Relaxed structures: Ag3TeSe3Br

In Ag3TeSe3Br, one Se atom in 12 was replaced by P, S or Bi. All runs used one cell of 32 atoms, in which the atoms and the lattice relaxed.

Ag3TeSe3Br (R3m), relaxed in r2SCAN+D4:
{"group": "R3m", "cell": {"a": 8.126, "c": 11.783}, "sites": [["Ag", "9b", 0.1991, 0.3982, 0.6727], ["Br", "3a", 0, 0, 0.6826], ["Se", "9b", 0.1781, 0.3563, 0.8966], ["Te", "3a", 0, 0, 0.3392]]}

Ag3TeSe3Br (R3m), relaxed in HSEsol:
{"group": "R3m", "cell": {"a": 8.083, "c": 11.732}, "sites": [["Ag", "9b", 0.1958, 0.3916, 0.6711], ["Br", "3a", 0, 0, 0.6909], ["Se", "9b", 0.1779, 0.3557, 0.8964], ["Te", "3a", 0, 0, 0.3363]]}

P substituting for Se in Ag3TeSe3Br (R3m), 1 in 12, spin-polarized, relaxed in HSE06:
32
Lattice="-0.0465 9.4376 4.0094 8.1954 -4.7316 3.946 8.1964 4.6785 -4.0094" pbc="T T T"
Br 8.218 4.666 -0.286
Ag 8.273 1.901 -0.105
Te 12.35 2.28 -0.062
Ag 10.64 6.001 -0.105
Te 4.086 2.373 -0.017
Ag 5.843 6.037 -0.029
Te 8.138 9.391 -0.017
Se 2.222 1.189 1.202
Se 10.461 1.169 1.182
Se 14.257 1.18 1.17
Se 6.03 1.294 1.178
Se 12.368 4.472 1.182
Se 4.018 4.58 1.199
Se 10.044 8.247 1.178
Se 6.192 8.346 1.199
Se 8.231 11.597 1.202
Ag 1.627 8.471 3.706
Br 8.276 0.11 3.794
Ag 5.787 1.402 3.848
Br 12.193 6.894 3.794
Br 4.07 7.061 3.848
Ag 9.829 8.403 3.848
Ag 10.545 1.646 3.876
Ag 11.997 4.16 3.876
Ag 4.049 4.308 3.902
Ag 6.444 8.455 3.902
Ag 8.243 -2.654 3.951
Te 8.115 4.725 4.001
Ag 14.57 8.304 3.951
Se 6.223 3.593 5.238
P 9.984 3.646 5.219
Se 8.15 6.93 5.238

P substituting for Se in Ag3TeSe3Br (R3m), 1 in 12, spin-polarized, relaxed in r2SCAN:
32
Lattice="-0.0412 9.3624 3.9837 8.1251 -4.691 3.924 8.1286 4.6455 -3.9837" pbc="T T T"
Br 8.202 4.603 -0.157
Ag 8.24 1.786 -0.13
Te 12.284 2.246 -0.059
Te 4.036 2.356 -0.072
Ag 10.661 5.979 -0.13
Te 8.066 9.335 -0.072
Ag 5.804 5.987 0.003
Se 10.399 1.115 1.203
Se 2.2 1.155 1.21
Se 14.181 1.151 1.223
Se 5.987 1.292 1.152
Se 12.322 4.445 1.203
Se 3.946 4.565 1.176
Se 9.962 8.177 1.152
Se 6.107 8.308 1.176
Se 8.187 11.525 1.21
Ag 1.61 8.409 3.671
Br 8.15 0.126 3.805
Ag 5.636 1.493 3.759
Ag 10.43 1.67 3.834
Ag 11.856 4.14 3.834
Ag 4.035 4.185 3.811
Br 12.053 6.887 3.805
Ag 6.481 8.42 3.811
Ag 9.612 8.381 3.759
Ag 8.183 -2.643 3.947
Br 4.077 6.985 3.878
Ag 14.467 8.243 3.947
Te 8.054 4.689 3.975
P 9.91 3.617 5.206
Se 6.148 3.574 5.253
Se 8.067 6.896 5.253

P substituting for Se in Ag3TeSe3Br (R3m), 1 in 12, spin-polarized, relaxed in r2SCAN+D4:
32
Lattice="-0.0542 9.3238 3.9572 8.08 -4.665 3.8548 8.1017 4.6149 -3.9572" pbc="T T T"
Ag 8.226 1.758 -0.139
Te 12.254 2.217 -0.107
Te 4.007 2.357 -0.117
Br 8.196 4.561 -0.131
Ag 10.638 5.936 -0.139
Te 8.01 9.29 -0.117
Ag 5.818 5.934 0.042
Se 5.959 1.308 1.112
Se 9.894 8.124 1.112
Se 2.203 1.145 1.194
Se 10.383 1.078 1.164
Se 14.135 1.132 1.2
Se 12.306 4.408 1.164
Se 3.909 4.551 1.15
Se 6.061 8.278 1.15
Se 8.157 11.458 1.194
Ag 1.587 8.376 3.644
Br 8.093 0.133 3.747
Ag 5.598 1.514 3.697
Br 11.979 6.863 3.747
Ag 9.535 8.334 3.697
Ag 10.354 1.679 3.76
Ag 11.77 4.132 3.76
Ag 3.986 4.167 3.765
Br 4.043 6.958 3.846
Ag 6.432 8.404 3.765
Ag 8.141 -2.615 3.907
Te 7.976 4.687 3.896
Ag 14.382 8.196 3.907
P 9.831 3.617 5.12
Se 6.094 3.572 5.2
Se 8.001 6.876 5.2

P substituting for Se in Ag3TeSe3Br (R3m), 1 in 12, spin-polarized, relaxed in HSEsol:
32
Lattice="-0.0428 9.2661 3.9347 8.0422 -4.6432 3.8724 8.0461 4.596 -3.9347" pbc="T T T"
Br 8.092 4.569 -0.278
Ag 8.132 1.817 -0.108
Te 12.133 2.236 -0.078
Te 4.005 2.33 -0.056
Ag 10.496 5.911 -0.108
Te 7.988 9.229 -0.056
Ag 5.736 5.93 -0.035
Se 10.272 1.134 1.189
Se 14.017 1.149 1.174
Se 2.175 1.158 1.201
Se 5.927 1.276 1.165
Se 12.157 4.399 1.189
Se 3.941 4.51 1.184
Se 9.861 8.091 1.165
Se 6.068 8.194 1.184
Se 8.088 11.399 1.201
Br 8.099 0.12 3.708
Br 11.949 6.789 3.708
Br 4.009 6.927 3.745
Ag 1.581 8.329 3.654
Ag 5.627 1.414 3.763
Ag 10.362 1.616 3.811
Ag 11.785 4.081 3.811
Ag 3.97 4.186 3.808
Ag 6.363 8.331 3.808
Ag 9.592 8.282 3.763
Ag 8.096 -2.61 3.88
Te 7.961 4.645 3.906
Ag 14.312 8.156 3.88
P 9.806 3.58 5.137
Se 6.09 3.533 5.166
Se 7.989 6.821 5.166

S substituting for Se in Ag3TeSe3Br (R3m), 1 in 12, relaxed in HSE06:
32
Lattice="0.0348 9.4856 3.9566 8.2023 -4.7356 4.016 8.1974 4.7729 -3.9566" pbc="T T T"
Br 8.195 4.775 -0.254
Ag 8.235 2.017 -0.054
Ag 10.603 6.118 -0.054
Te 4.112 2.389 -0.011
Te 12.312 2.398 0.036
Ag 5.793 6.161 -0.031
Te 8.219 9.503 -0.011
Se 2.223 1.226 1.187
Se 6.026 1.297 1.219
Se 4.087 4.586 1.236
Se 6.304 8.427 1.236
Se 10.122 8.391 1.219
Se 8.282 11.721 1.187
Se 10.408 1.298 1.269
Se 14.217 1.297 1.275
Se 12.312 4.596 1.269
Br 8.22 0.059 3.728
Br 4.16 7.104 3.704
Br 12.291 7.11 3.728
Ag 1.764 8.487 3.755
Ag 5.788 1.408 3.92
Ag 9.907 8.542 3.92
Ag 8.226 -2.664 4.035
Ag 10.598 1.467 4.004
Ag 12.261 4.347 4.004
Ag 4.162 4.35 3.955
Te 8.269 4.732 4.03
Ag 6.546 8.479 3.955
Ag 14.653 8.467 4.035
Se 6.355 3.632 5.245
S 10.083 3.684 5.162
Se 8.264 6.939 5.245

S substituting for Se in Ag3TeSe3Br (R3m), 1 in 12, relaxed in PBEsol:
32
Lattice="0.1057 9.2904 3.7699 8.0478 -4.6464 3.9936 7.9929 4.7368 -3.7699" pbc="T T T"
Te 4.064 2.366 -0.101
Br 8.034 4.713 -0.12
Te 8.081 9.325 -0.101
Ag 8.161 1.953 -0.019
Te 12.155 2.334 0.023
Ag 10.488 5.982 -0.019
Ag 5.576 6.132 -0.049
Se 2.174 1.185 1.152
Se 5.969 1.297 1.208
Se 3.99 4.544 1.23
Se 9.96 8.21 1.208
Se 6.158 8.3 1.23
Se 8.16 11.552 1.152
Se 10.245 1.24 1.308
Se 12.147 4.535 1.308
Se 14.028 1.252 1.38
Ag 1.794 8.315 3.6
Br 8.066 0.206 3.715
Br 4.165 6.947 3.663
Br 11.953 6.939 3.715
Ag 5.549 1.547 3.765
Ag 4.172 4.203 3.832
Ag 6.545 8.313 3.832
Ag 9.533 8.448 3.765
Ag 10.524 1.525 3.907
Ag 12.04 4.151 3.907
Te 8.122 4.662 3.942
Ag 8.131 -2.383 4.173
Ag 14.228 8.177 4.173
S 9.95 3.607 5.11
Se 6.226 3.559 5.235
Se 8.129 6.856 5.235

S substituting for Se in Ag3TeSe3Br (R3m), 1 in 12, relaxed in r2SCAN:
32
Lattice="0.0736 9.4072 3.891 8.1463 -4.7033 4.0468 8.11 4.7674 -3.891" pbc="T T T"
Te 4.096 2.372 -0.05
Br 8.128 4.757 -0.114
Ag 5.667 6.178 -0.056
Te 8.178 9.441 -0.05
Ag 8.212 1.956 -0.047
Te 12.252 2.376 0.05
Ag 10.596 6.085 -0.047
Se 2.209 1.203 1.186
Se 6.003 1.293 1.227
Se 4.047 4.563 1.24
Se 10.066 8.329 1.227
Se 6.255 8.389 1.24
Se 8.246 11.66 1.186
Se 10.346 1.28 1.315
Se 14.145 1.283 1.347
Se 12.248 4.574 1.315
Ag 1.75 8.439 3.684
Br 8.157 0.134 3.825
Br 4.174 7.04 3.754
Br 12.146 7.043 3.825
Ag 5.641 1.499 3.854
Ag 4.192 4.245 3.898
Ag 6.604 8.422 3.898
Ag 9.706 8.539 3.854
Ag 10.619 1.509 3.981
Ag 12.186 4.224 3.981
Te 8.228 4.699 4.026
Ag 8.206 -2.571 4.113
Ag 14.513 8.354 4.113
S 10.043 3.651 5.191
Se 6.317 3.602 5.282
Se 8.222 6.903 5.282

S substituting for Se in Ag3TeSe3Br (R3m), 1 in 12, relaxed in r2SCAN+D4:
32
Lattice="0.1102 9.3628 3.8155 8.1195 -4.6878 4.0621 8.0533 4.7768 -3.8155" pbc="T T T"
Te 4.098 2.367 -0.07
Br 8.089 4.756 -0.067
Te 8.163 9.408 -0.07
Ag 8.21 1.976 0.008
Ag 10.557 6.042 0.008
Ag 5.626 6.178 -0.027
Te 12.227 2.367 0.078
Se 2.22 1.204 1.181
Se 5.991 1.302 1.233
Se 4.027 4.544 1.237
Se 10.031 8.3 1.233
Se 6.242 8.38 1.237
Se 8.231 11.615 1.181
Se 10.324 1.281 1.352
Se 14.096 1.288 1.412
Se 12.216 4.558 1.352
Ag 1.72 8.433 3.61
Br 4.155 7.027 3.727
Br 8.13 0.138 3.831
Ag 5.617 1.509 3.834
Br 12.109 7.03 3.831
Ag 9.665 8.521 3.834
Ag 4.211 4.255 3.881
Ag 6.584 8.365 3.881
Ag 10.587 1.495 4.001
Ag 12.162 4.223 4.001
Te 8.215 4.683 3.974
Ag 8.203 -2.551 4.14
Ag 14.474 8.31 4.14
Se 6.317 3.595 5.249
S 10.015 3.644 5.163
Se 8.208 6.872 5.249

S substituting for Se in Ag3TeSe3Br (R3m), 1 in 12, relaxed in HSEsol:
32
Lattice="0.0505 9.3108 3.8639 8.0545 -4.6503 3.9604 8.0381 4.6991 -3.8639" pbc="T T T"
Br 8.047 4.694 -0.238
Ag 8.101 1.954 -0.047
Te 4.044 2.347 -0.046
Te 12.1 2.354 0.024
Ag 10.447 6.017 -0.047
Ag 5.653 6.076 -0.038
Te 8.079 9.334 -0.046
Se 2.179 1.197 1.178
Se 5.931 1.275 1.214
Se 4.012 4.515 1.227
Se 9.95 8.237 1.214
Se 6.185 8.278 1.227
Se 8.142 11.524 1.178
Se 10.219 1.272 1.283
Se 13.977 1.27 1.292
Se 12.097 4.524 1.283
Br 4.105 6.97 3.637
Br 8.068 0.089 3.673
Br 12.045 6.978 3.673
Ag 1.728 8.342 3.673
Ag 5.63 1.425 3.833
Ag 9.67 8.422 3.833
Ag 10.448 1.466 3.936
Ag 4.108 4.234 3.868
Ag 12.043 4.229 3.936
Te 8.13 4.646 3.945
Ag 6.476 8.336 3.868
Ag 8.091 -2.589 3.997
Ag 14.376 8.297 3.997
S 9.921 3.612 5.103
Se 6.237 3.562 5.181
Se 8.123 6.827 5.181

Bi substituting for Se in Ag3TeSe3Br (R3m), 1 in 12, spin-polarized, relaxed in HSE06:
32
Lattice="-0.1527 9.5144 4.1276 8.2773 -4.7789 3.8533 8.3161 4.625 -4.1276" pbc="T T T"
Br 8.271 4.651 -0.403
Te 12.452 2.237 -0.286
Ag 5.881 6.031 -0.232
Ag 8.242 1.91 -0.059
Ag 10.63 6.047 -0.059
Te 4.104 2.353 0.027
Te 8.178 9.409 0.027
Se 14.383 1.122 0.897
Se 10.563 1.109 0.951
Se 12.485 4.437 0.951
Se 6.029 1.204 1.19
Se 4.147 4.584 1.173
Se 6.267 8.256 1.173
Se 10.136 8.316 1.19
Se 2.168 1.367 1.319
Se 8.064 11.578 1.319
Ag 10.844 1.481 3.585
Ag 12.303 4.008 3.585
Br 8.42 0.076 3.712
Br 12.307 6.809 3.712
Ag 8.287 -2.721 3.751
Br 3.922 7.162 3.826
Ag 14.663 8.323 3.751
Ag 6.01 1.342 3.932
Ag 3.925 4.357 3.875
Te 7.961 4.83 3.884
Ag 10.006 8.264 3.932
Ag 6.353 8.562 3.875
Ag 1.502 8.559 4.396
Se 6.121 3.651 5.172
Se 8.062 7.013 5.172
Bi 10.158 3.561 5.395

Bi substituting for Se in Ag3TeSe3Br (R3m), 1 in 12, spin-polarized, relaxed in PBEsol:
32
Lattice="-0.2598 9.3326 4.0755 8.0962 -4.6744 3.5548 8.2122 4.4413 -4.0755" pbc="T T T"
Te 12.14 2.173 -0.575
Br 8.069 4.524 -0.399
Ag 5.677 5.905 -0.296
Ag 7.952 1.777 -0.161
Ag 10.389 5.999 -0.161
Te 3.965 2.289 -0.059
Te 7.952 9.196 -0.059
Se 10.269 1.03 0.738
Se 14.077 1.055 0.662
Se 12.195 4.366 0.738
Se 5.881 1.133 1.177
Se 4.053 4.502 1.173
Se 6.08 8.013 1.173
Se 9.912 8.114 1.177
Se 2.054 1.281 1.298
Se 7.87 11.354 1.298
Ag 10.636 1.404 3.269
Ag 12.054 3.861 3.269
Ag 8.044 -2.899 3.395
Ag 14.485 8.258 3.395
Br 8.272 -0.057 3.483
Te 7.714 4.729 3.509
Br 12.137 6.639 3.483
Ag 3.689 4.204 3.751
Br 3.787 6.996 3.752
Ag 6.156 8.477 3.751
Ag 6.002 1.21 3.881
Ag 9.905 7.971 3.881
Ag 1.295 8.435 4.159
Se 5.914 3.547 4.907
Se 7.838 6.878 4.907
Bi 9.908 3.462 5.006

Bi substituting for Se in Ag3TeSe3Br (R3m), 1 in 12, spin-polarized, relaxed in r2SCAN:
32
Lattice="-0.2285 9.455 4.1526 8.1988 -4.7336 3.6859 8.3026 4.5296 -4.1526" pbc="T T T"
Te 12.322 2.209 -0.471
Br 8.209 4.584 -0.349
Ag 5.787 5.982 -0.306
Ag 8.11 1.799 -0.138
Ag 10.571 6.062 -0.138
Te 4.037 2.329 -0.018
Te 8.075 9.324 -0.018
Se 14.266 1.087 0.726
Se 10.456 1.059 0.817
Se 12.384 4.4 0.817
Se 5.958 1.162 1.176
Se 4.121 4.553 1.171
Se 6.192 8.14 1.171
Se 10.046 8.244 1.176
Se 2.125 1.329 1.326
Se 7.985 11.48 1.326
Ag 10.753 1.473 3.413
Ag 12.175 3.936 3.413
Ag 8.179 -2.889 3.528
Ag 14.665 8.346 3.528
Br 8.365 -0.013 3.63
Br 12.268 6.746 3.63
Te 7.819 4.809 3.689
Ag 3.775 4.264 3.8
Br 3.835 7.109 3.841
Ag 6.269 8.583 3.8
Ag 6.01 1.294 3.903
Ag 9.959 8.133 3.903
Ag 1.304 8.57 4.278
Se 6.012 3.623 5.051
Se 7.942 6.967 5.051
Bi 10.032 3.531 5.205

Bi substituting for Se in Ag3TeSe3Br (R3m), 1 in 12, spin-polarized, relaxed in r2SCAN+D4:
32
Lattice="-0.2908 9.4294 4.1519 8.1466 -4.7034 3.5188 8.3114 4.4629 -4.1519" pbc="T T T"
Te 12.247 2.191 -0.626
Br 8.195 4.53 -0.381
Ag 5.787 5.92 -0.328
Ag 8.041 1.762 -0.19
Ag 10.515 6.048 -0.19
Te 3.994 2.317 -0.078
Te 8.011 9.275 -0.078
Se 14.196 1.065 0.557
Se 10.41 1.028 0.687
Se 12.335 4.363 0.687
Se 5.904 1.15 1.126
Se 4.102 4.526 1.13
Se 6.152 8.076 1.13
Se 9.977 8.204 1.126
Se 2.109 1.311 1.294
Se 7.94 11.41 1.294
Ag 10.665 1.479 3.26
Ag 12.072 3.917 3.26
Ag 8.097 -2.9 3.368
Ag 14.581 8.33 3.368
Br 8.328 -0.042 3.518
Te 7.707 4.812 3.522
Br 12.221 6.701 3.518
Ag 3.668 4.246 3.727
Ag 6.178 8.593 3.727
Br 3.787 7.075 3.8
Ag 6.022 1.259 3.863
Ag 9.941 8.047 3.863
Ag 1.289 8.517 4.264
Se 5.934 3.615 4.915
Se 7.857 6.946 4.915
Bi 9.921 3.533 5.023

Bi substituting for Se in Ag3TeSe3Br (R3m), 1 in 12, spin-polarized, relaxed in HSEsol:
32
Lattice="-0.184 9.3471 4.069 8.1214 -4.6889 3.7163 8.1868 4.5142 -4.069" pbc="T T T"
Te 12.215 2.189 -0.377
Br 8.117 4.554 -0.407
Ag 5.754 5.919 -0.23
Ag 8.066 1.83 -0.103
Ag 10.451 5.961 -0.103
Te 4.011 2.311 -0.007
Te 8.007 9.232 -0.007
Se 14.121 1.088 0.837
Se 10.353 1.072 0.886
Se 12.251 4.359 0.886
Se 5.918 1.181 1.176
Se 4.065 4.508 1.177
Se 6.131 8.086 1.177
Se 9.939 8.145 1.176
Se 2.109 1.323 1.304
Se 7.912 11.373 1.304
Ag 10.654 1.435 3.456
Ag 12.087 3.917 3.456
Ag 8.106 -2.773 3.599
Br 8.267 0.028 3.566
Br 12.112 6.688 3.566
Ag 14.457 8.228 3.599
Te 7.771 4.754 3.711
Ag 3.796 4.246 3.797
Br 3.835 7.026 3.759
Ag 6.223 8.451 3.797
Ag 5.918 1.295 3.861
Ag 9.84 8.089 3.861
Ag 1.409 8.428 4.254
Se 5.982 3.58 5.046
Se 7.894 6.891 5.046
Bi 9.948 3.497 5.207
